Relaxed point defects in YScOSe2 (Pnma)

Each is one defect in a periodic cell, named by the atoms that it adds and removes. Nearby atoms may have rearranged, and its site needn't be the most stable one. Unless it was free, the lattice is the bulk crystal's, which may come from another functional.

One Se vacancy (O16Sc16Se31Y16, charge +2), loosely relaxed in r2SCAN:
79
Lattice="0 7.5955 -6.8377 0 -7.5955 -6.8377 -15.5457 0 0" pbc="T T T"
Y -14.923 0.891 -12.417
Sc -2.417 -0.955 -12.084
Sc -10.153 -0.941 -11.84
Y -7.092 0.957 -11.629
O -8.277 -0.936 -11.117
Se -4.812 -0.931 -10.538
Se -4.807 2.846 -10.523
Se -1.582 -2.829 -10.397
Se -1.475 0.995 -10.411
Se -13.932 -0.884 -10.128
Se -10.714 -2.846 -9.953
Se -10.803 1 -9.979
O -7.271 -2.842 -9.356
O -7.291 0.954 -9.355
O -7.292 4.745 -9.355
Y -8.431 -4.747 -8.858
Y -8.458 2.849 -8.86
Y -8.432 -0.955 -8.845
Sc -5.371 -2.835 -8.633
Sc -5.391 0.951 -8.634
Sc -5.391 4.746 -8.637
Sc -13.142 -2.87 -8.489
Y -0.697 -4.747 -8.258
Y -0.672 -0.909 -8.278
Sc -13.022 0.808 -8.305
Sc -13.023 4.889 -8.308
Y -0.816 2.849 -8.145
O -15.062 -2.829 -7.792
O -14.982 1.058 -7.81
O -14.983 4.641 -7.807
Se -2.91 -6.65 -7.13
Se -2.913 -2.847 -7.138
Se -2.934 0.958 -7.13
Se -2.937 4.737 -7.138
Se -6.158 -4.746 -6.956
Se -6.186 2.852 -6.953
Se -6.176 -0.951 -6.945
Se -6.176 6.646 -6.946
Se -9.374 -6.647 -6.696
Se -9.387 -2.846 -6.693
Se -9.388 0.939 -6.701
Se -9.395 4.757 -6.696
Se -12.602 2.851 -6.59
Se -12.623 -1.005 -6.516
Se -12.622 6.696 -6.524
Se -12.714 -4.744 -6.396
O -0.467 -4.747 -5.972
O -0.49 -0.9 -6.007
O -0.489 6.598 -6.006
O -0.524 2.849 -5.933
Y -14.926 -2.79 -5.579
Y -14.89 0.979 -5.468
Y -14.892 4.719 -5.465
Sc -2.407 -4.743 -5.249
Sc -2.418 -0.955 -5.248
Sc -2.457 2.852 -5.18
Sc -10.162 -4.75 -5.037
Sc -10.153 -0.947 -5.002
Sc -10.158 2.843 -5.014
Y -7.09 -2.854 -4.791
Y -7.096 0.946 -4.792
Y -7.095 4.752 -4.79
O -8.274 -4.746 -4.291
O -8.276 -0.961 -4.28
O -8.266 2.849 -4.297
Se -4.809 -0.964 -3.698
Se -4.837 2.85 -3.688
Se -1.47 -2.895 -3.571
Se -1.585 0.925 -3.565
Se -13.933 -1.013 -3.291
Se -13.946 2.851 -3.316
Se -10.801 -2.894 -3.142
Se -10.714 0.945 -3.109
O -7.269 0.945 -2.52
Y -8.431 -0.941 -2.007
Sc -5.37 0.938 -1.794
Sc -13.142 0.974 -1.651
Y -0.672 -0.99 -1.44
O -15.062 0.931 -0.955

One Se vacancy (O16Sc16Se31Y16), relaxed in r2SCAN:
79
Lattice="0 7.5955 -6.8377 0 -7.5955 -6.8377 -15.5457 0 0" pbc="T T T"
O -0.484 -0.954 -12.8
Y -14.868 0.934 -12.311
Sc -2.382 -0.947 -12.063
Sc -10.186 -0.949 -11.868
Y -7.102 0.952 -11.637
O -8.279 -0.943 -11.142
Se -4.827 -0.944 -10.542
Se -4.824 2.851 -10.538
Se -1.573 -2.851 -10.396
Se -1.521 0.966 -10.393
Se -13.946 -0.914 -10.136
Se -10.708 -2.85 -9.959
Se -10.741 0.979 -9.983
O -7.277 -2.843 -9.369
O -7.284 0.948 -9.366
O -7.283 4.75 -9.367
Y -8.444 -4.746 -8.873
Y -8.451 -0.952 -8.871
Y -8.449 2.85 -8.874
Sc -5.372 -2.848 -8.644
Sc -5.376 0.952 -8.642
Sc -5.376 4.745 -8.64
Sc -13.157 1.016 -8.475
Sc -13.157 4.685 -8.471
Sc -13.136 -2.821 -8.438
Y -0.666 -4.748 -8.222
Y -0.661 -0.938 -8.232
Y -0.633 2.848 -8.229
O -15.046 -2.845 -7.735
O -15.048 0.962 -7.743
O -15.049 4.735 -7.745
Se -2.928 -6.647 -7.123
Se -2.925 -2.852 -7.119
Se -2.934 0.933 -7.132
Se -2.931 4.758 -7.125
Se -6.186 -4.747 -6.969
Se -6.189 -0.951 -6.967
Se -6.186 2.849 -6.966
Se -6.188 6.648 -6.967
Se -9.373 -6.644 -6.706
Se -9.37 -2.849 -6.708
Se -9.363 0.949 -6.703
Se -9.363 4.749 -6.706
Se -12.609 -0.92 -6.549
Se -12.615 2.85 -6.539
Se -12.607 6.624 -6.548
Se -12.675 -4.749 -6.435
O -0.484 -0.946 -5.963
O -0.474 2.848 -5.951
O -0.47 -4.747 -5.938
Y -14.867 -2.834 -5.474
Y -14.848 0.948 -5.47
Y -14.845 4.747 -5.472
Sc -2.383 -4.752 -5.228
Sc -2.381 -0.948 -5.226
Sc -2.381 2.843 -5.247
Sc -10.182 -4.744 -5.03
Sc -10.185 -0.955 -5.031
Sc -10.174 2.852 -5.033
Y -7.104 -2.85 -4.8
Y -7.1 0.948 -4.8
Y -7.103 4.75 -4.801
O -8.267 -4.747 -4.303
O -8.279 -0.954 -4.304
O -8.266 2.848 -4.305
Se -4.827 -0.955 -3.703
Se -4.83 2.852 -3.707
Se -1.53 -2.869 -3.558
Se -1.567 0.948 -3.554
Se -13.948 -0.986 -3.299
Se -13.927 2.85 -3.264
Se -10.746 -2.876 -3.141
Se -10.706 0.95 -3.126
O -7.277 0.946 -2.53
Y -8.451 -0.947 -2.033
Sc -5.371 0.951 -1.807
Sc -13.137 0.923 -1.602
Y -0.661 -0.961 -1.394
O -15.046 0.945 -0.896

One Se vacancy (O16Sc16Se31Y16, charge +1, atomic moments summing to 0.5 μB), relaxed in r2SCAN:
79
Lattice="0 7.5955 -6.8377 0 -7.5955 -6.8377 -15.5457 0 0" pbc="T T T"
Y -14.889 0.907 -12.365
Sc -2.4 -0.952 -12.071
Sc -10.168 -0.946 -11.859
Y -7.094 0.953 -11.635
O -8.276 -0.941 -11.133
Se -4.816 -0.938 -10.535
Se -4.81 2.849 -10.533
Se -1.576 -2.841 -10.395
Se -1.496 0.978 -10.401
Se -13.942 -0.895 -10.136
Se -10.71 -2.849 -9.957
Se -10.77 0.989 -9.986
O -7.271 -2.842 -9.365
O -7.285 0.95 -9.363
O -7.284 4.748 -9.364
Y -8.433 -4.747 -8.867
Y -8.442 -0.953 -8.862
Y -8.45 2.849 -8.87
Sc -5.369 -2.847 -8.639
Sc -5.381 0.957 -8.639
Sc -5.381 4.741 -8.639
Sc -13.135 -2.831 -8.461
Sc -13.106 0.934 -8.401
Sc -13.104 4.766 -8.4
Y -0.669 -0.925 -8.253
Y -0.676 -4.748 -8.233
Y -0.725 2.849 -8.181
O -15.051 -2.835 -7.762
O -15.033 1.004 -7.767
O -15.032 4.693 -7.766
Se -2.915 -6.65 -7.123
Se -2.915 -2.849 -7.125
Se -2.929 0.947 -7.13
Se -2.929 4.747 -7.13
Se -6.174 -4.747 -6.961
Se -6.177 -0.949 -6.96
Se -6.186 2.849 -6.959
Se -6.177 6.646 -6.96
Se -9.372 -6.646 -6.706
Se -9.373 -2.847 -6.706
Se -9.37 0.946 -6.703
Se -9.371 4.752 -6.704
Se -12.616 -0.94 -6.549
Se -12.616 2.849 -6.548
Se -12.615 6.642 -6.546
Se -12.693 -4.747 -6.421
O -0.488 -0.926 -5.982
O -0.488 6.622 -5.981
O -0.459 -4.748 -5.949
O -0.498 2.848 -5.937
Y -14.889 -2.807 -5.528
Y -14.869 0.961 -5.466
Y -14.868 4.735 -5.465
Sc -2.388 -4.748 -5.235
Sc -2.4 -0.948 -5.235
Sc -2.417 2.847 -5.212
Sc -10.165 -4.745 -5.038
Sc -10.168 -0.953 -5.021
Sc -10.161 2.85 -5.026
Y -7.095 -2.852 -4.798
Y -7.095 0.947 -4.797
Y -7.097 4.75 -4.798
O -8.265 -4.747 -4.3
O -8.276 -0.957 -4.296
O -8.263 2.848 -4.301
Se -4.815 -0.959 -3.696
Se -4.829 2.85 -3.701
Se -1.5 -2.877 -3.566
Se -1.573 0.939 -3.557
Se -13.944 -1.005 -3.3
Se -13.934 2.848 -3.277
Se -10.767 -2.884 -3.144
Se -10.71 0.949 -3.124
O -7.271 0.944 -2.526
Y -8.442 -0.946 -2.025
Sc -5.369 0.949 -1.801
Sc -13.136 0.932 -1.625
Y -0.669 -0.975 -1.415
O -15.051 0.934 -0.924
